Relaxed crystal structures

Zn2FeAl3O8 (R-3m), relaxed in r2SCAN+U:
{"group": "R-3m", "cell": {"a": 5.745, "c": 14.334}, "sites": [["Zn", "6c", 0, 0, 0.3743], ["Fe", "3a", 0, 0, 0], ["Al", "9d", 0.5, 0, 0.5], ["O", "6c", 0, 0, 0.2364], ["O", "18h", 0.1516, 0.8484, 0.0927]]}

Zn2FeInO5 (P63/mmc), relaxed in r2SCAN+U:
{"group": "P6_3/mmc", "cell": {"a": 3.309, "c": 22.576}, "sites": [["In", "2a", 0, 0, 0], ["Fe", "2b", 0, 0, 0.25], ["Zn", "4f", "1/3", "2/3", 0.1342], ["O", "4f", "1/3", "2/3", 0.0476], ["O", "4e", 0, 0, 0.1605], ["O", "2c", "1/3", "2/3", 0.25]]}

BaYFe4O7 (P21), relaxed in r2SCAN+U:
{"group": "P2_1", "cell": {"a": 6.266, "b": 9.177, "c": 6.292, "beta": 90.99}, "sites": [["Ba", "2a", 0.2309, 0, 0.2654], ["Y", "2a", 0.2462, 0.7477, 0.7522], ["Fe", "2a", 0.0084, 0.1259, 0.7679], ["Fe", "2a", 0.2432, 0.3736, 0.494], ["Fe", "2a", 0.2834, 0.37, 0.9727], ["Fe", "2a", 0.4968, 0.1299, 0.7302], ["O", "2a", 0.0289, 0.7576, 0.4581], ["O", "2a", 0.048, 0.2214, 0.0342], ["O", "2a", 0.2186, 0.5039, 0.74], ["O", "2a", 0.2381, 0.5049, 0.2323], ["O", "2a", 0.2439, 0.9999, 0.7197], ["O", "2a", 0.4383, 0.7804, 0.0564], ["O", "2a", 0.4571, 0.2237, 0.4373]]}

CsKFe4O7 (F-43m), relaxed in r2SCAN+U:
{"group": "F-43m", "cell": {"a": 9.294}, "sites": [["K", "4a", 0, 0, 0], ["Cs", "4d", 0.75, 0.75, 0.75], ["Fe", "16e", 0.3792, 0.3792, 0.3792], ["O", "4c", 0.25, 0.25, 0.25], ["O", "24f", 0.2766, 0, 0]]}

Zn4FeScO7 (P3m1), relaxed in r2SCAN+U:
{"group": "P3m1", "cell": {"a": 3.26, "c": 16.472}, "sites": [["Sc", "1a", 0, 0, 0], ["O", "1b", "1/3", "2/3", 0.0616], ["Zn", "1b", "1/3", "2/3", 0.1805], ["O", "1a", 0, 0, 0.2184], ["Zn", "1a", 0, 0, 0.3379], ["O", "1b", "1/3", "2/3", 0.376], ["Fe", "1b", "1/3", "2/3", 0.4997], ["O", "1a", 0, 0, 0.4995], ["O", "1b", "1/3", "2/3", 0.6231], ["Zn", "1a", 0, 0, 0.6615], ["O", "1a", 0, 0, 0.7811], ["Zn", "1c", "2/3", "1/3", 0.8195], ["O", "1c", "2/3", "1/3", 0.9381]]}

Zn4FeGaO7 (P3m1), relaxed in r2SCAN+U:
{"group": "P3m1", "cell": {"a": 3.202, "c": 16.529}, "sites": [["Ga", "1a", 0, 0, 0], ["O", "1b", "1/3", "2/3", 0.0569], ["Zn", "1b", "1/3", "2/3", 0.176], ["O", "1a", 0, 0, 0.2162], ["Zn", "1a", 0, 0, 0.3353], ["O", "1b", "1/3", "2/3", 0.3756], ["Fe", "1b", "1/3", "2/3", 0.4998], ["O", "1a", 0, 0, 0.4997], ["O", "1b", "1/3", "2/3", 0.6237], ["Zn", "1a", 0, 0, 0.6644], ["O", "1a", 0, 0, 0.7836], ["Zn", "1c", "2/3", "1/3", 0.824], ["O", "1c", "2/3", "1/3", 0.9429]]}

KFeO2 (R3), relaxed in r2SCAN+U:
{"group": "R3", "cell": {"a": 9.334, "c": 8.675}, "sites": [["K", "9b", 0.7352, 0.93, 0.482], ["Fe", "9b", 0.2033, 0.9893, 0.0805], ["O", "9b", 0.8172, 0.0107, 0.0551], ["O", "9b", 0.2929, 0.9805, 0.2726]]}

TlFeO2 (R3), relaxed in r2SCAN+U:
{"group": "R3", "cell": {"a": 9.457, "c": 8.479}, "sites": [["Tl", "9b", 0.7552, 0.933, 0.478], ["Fe", "9b", 0.196, 0.9824, 0.0659], ["O", "9b", 0.8218, 0.0168, 0.0338], ["O", "9b", 0.2894, 0.9871, 0.2632]]}

Zn4FeScO7 (R3m), relaxed in r2SCAN+U:
{"group": "R3m", "cell": {"a": 3.246, "c": 49.699}, "sites": [["Sc", "3a", 0, 0, 0], ["O", "3a", 0, 0, 0.354], ["Zn", "3a", 0, 0, 0.3934], ["O", "3a", 0, 0, 0.7397], ["Zn", "3a", 0, 0, 0.7793], ["O", "3a", 0, 0, 0.1256], ["Fe", "3a", 0, 0, 0.1668], ["O", "3a", 0, 0, 0.5002], ["O", "3a", 0, 0, 0.2081], ["Zn", "3a", 0, 0, 0.8876], ["O", "3a", 0, 0, 0.9273], ["Zn", "3a", 0, 0, 0.6067], ["O", "3a", 0, 0, 0.6461]]}
